Relaxed structures: Ag3SO4F

In Ag3SO4F, one Ag atom in 12 was replaced by Na or Cd. All runs used one cell of 36 atoms, in which the atoms and the lattice relaxed.

Ag3SO4F (P-43m), relaxed in r2SCAN+D4:
{"group": "P-43m", "cell": {"a": 4.973}, "sites": [["Ag", "3c", 0, 0.5, 0.5], ["F", "1b", 0.5, 0.5, 0.5], ["O", "4e", 0.1723, 0.1723, 0.8277], ["S", "1a", 0, 0, 0]]}

Ag3SO4F (P-43m), relaxed in r2SCAN0:
{"group": "P-43m", "cell": {"a": 4.988}, "sites": [["Ag", "3c", 0, 0.5, 0.5], ["F", "1b", 0.5, 0.5, 0.5], ["O", "4e", 0.1701, 0.1701, 0.8299], ["S", "1a", 0, 0, 0]]}

Na substituting for Ag in Ag3SO4F (P-43m), 1 in 12, relaxed in r2SCAN:
{"group": "I-42m", "cell": {"a": 9.925, "c": 10.048}, "sites": [["Ag", "2a", 0, 0, 0], ["Ag", "4c", 0, 0.5, 0], ["Ag", "16j", 0.0026, 0.2494, 0.7495], ["F", "4d", 0, 0.5, 0.25], ["F", "4e", 0, 0, 0.2613], ["Na", "2b", 0, 0, 0.5], ["O", "8i", 0.1609, 0.1609, 0.5777], ["O", "8i", 0.1655, 0.1655, 0.0858], ["O", "16j", 0.1624, 0.3352, 0.912], ["S", "8i", 0.2495, 0.2495, 0.4976]]}

Na substituting for Ag in Ag3SO4F (P-43m), 1 in 12, relaxed in PBEsol:
{"group": "I-42m", "cell": {"a": 9.886, "c": 9.965}, "sites": [["Ag", "2a", 0, 0, 0], ["Ag", "4c", 0, 0.5, 0], ["Ag", "16j", 0.0034, 0.2494, 0.7523], ["F", "4d", 0, 0.5, 0.25], ["F", "4e", 0, 0, 0.2605], ["Na", "2b", 0, 0, 0.5], ["O", "8i", 0.161, 0.161, 0.5822], ["O", "8i", 0.1637, 0.1637, 0.0857], ["O", "16j", 0.1623, 0.3369, 0.4116], ["S", "8i", 0.2492, 0.2492, 0.4985]]}

Na substituting for Ag in Ag3SO4F (P-43m), 1 in 12, relaxed in r2SCAN+D4:
{"group": "I-42m", "cell": {"a": 9.874, "c": 10.014}, "sites": [["Ag", "2a", 0, 0, 0], ["Ag", "4c", 0, 0.5, 0], ["Ag", "16j", 0.0029, 0.2493, 0.7484], ["F", "4d", 0, 0.5, 0.25], ["F", "4e", 0, 0, 0.2622], ["Na", "2b", 0, 0, 0.5], ["O", "8i", 0.1604, 0.1604, 0.577], ["O", "8i", 0.1653, 0.1653, 0.0869], ["O", "16j", 0.1613, 0.3347, 0.9119], ["S", "8i", 0.2498, 0.2498, 0.4977]]}

Na substituting for Ag in Ag3SO4F (P-43m), 1 in 12, relaxed in r2SCAN0:
{"group": "I-42m", "cell": {"a": 9.912, "c": 10.023}, "sites": [["Ag", "2a", 0, 0, 0], ["Ag", "4c", 0, 0.5, 0], ["Ag", "16j", 0.0019, 0.2494, 0.7476], ["F", "4d", 0, 0.5, 0.25], ["F", "4e", 0, 0, 0.2624], ["Na", "2b", 0, 0, 0.5], ["O", "8i", 0.1621, 0.1621, 0.5762], ["O", "8i", 0.1659, 0.1659, 0.0859], ["O", "16j", 0.1619, 0.3331, 0.9127], ["S", "8i", 0.2497, 0.2497, 0.9975]]}

Na substituting for Ag in Ag3SO4F (P-43m), 1 in 12, relaxed in HSE06:
{"group": "I-42m", "cell": {"a": 10.047, "c": 10.171}, "sites": [["Ag", "2a", 0, 0, 0], ["Ag", "4c", 0, 0.5, 0], ["Ag", "16j", 0.0018, 0.2493, 0.7481], ["F", "4d", 0, 0.5, 0.25], ["F", "4e", 0, 0, 0.2644], ["Na", "2b", 0, 0, 0.5], ["O", "8i", 0.1638, 0.1638, 0.5768], ["O", "8i", 0.1656, 0.1656, 0.0839], ["O", "16j", 0.1628, 0.3328, 0.9132], ["S", "8i", 0.2494, 0.2494, 0.9974]]}

Cd substituting for Ag in Ag3SO4F (P-43m), 1 in 12, relaxed in r2SCAN:
{"group": "I-42m", "cell": {"a": 9.922, "c": 10.206}, "sites": [["Ag", "2a", 0, 0, 0], ["Ag", "4c", 0, 0.5, 0], ["Ag", "16j", 0.0032, 0.2514, 0.7563], ["Cd", "2b", 0, 0, 0.5], ["F", "4d", 0, 0.5, 0.25], ["F", "4e", 0, 0, 0.2769], ["O", "8i", 0.158, 0.158, 0.5759], ["O", "8i", 0.1686, 0.1686, 0.0831], ["O", "16j", 0.1611, 0.3341, 0.4116], ["S", "8i", 0.2471, 0.2471, 0.4952]]}

Cd substituting for Ag in Ag3SO4F (P-43m), 1 in 12, relaxed in PBEsol:
{"group": "I-42m", "cell": {"a": 9.851, "c": 10.164}, "sites": [["Ag", "2a", 0, 0, 0], ["Ag", "4c", 0, 0.5, 0], ["Ag", "16j", 0.0032, 0.2514, 0.7559], ["Cd", "2b", 0, 0, 0.5], ["F", "4d", 0, 0.5, 0.25], ["F", "4e", 0, 0, 0.277], ["O", "8i", 0.1584, 0.1584, 0.578], ["O", "8i", 0.1658, 0.1658, 0.0839], ["O", "16j", 0.1607, 0.3361, 0.4111], ["S", "8i", 0.2483, 0.2483, 0.4956]]}

Cd substituting for Ag in Ag3SO4F (P-43m), 1 in 12, relaxed in r2SCAN+D4:
{"group": "I-42m", "cell": {"a": 9.899, "c": 10.109}, "sites": [["Ag", "2a", 0, 0, 0], ["Ag", "4c", 0, 0.5, 0], ["Ag", "16j", 0.0037, 0.2511, 0.7576], ["Cd", "2b", 0, 0, 0.5], ["F", "4d", 0, 0.5, 0.25], ["F", "4e", 0, 0, 0.2745], ["O", "8i", 0.1572, 0.1572, 0.5772], ["O", "8i", 0.169, 0.169, 0.0837], ["O", "16j", 0.1599, 0.3332, 0.4113], ["S", "8i", 0.2463, 0.2463, 0.4954]]}
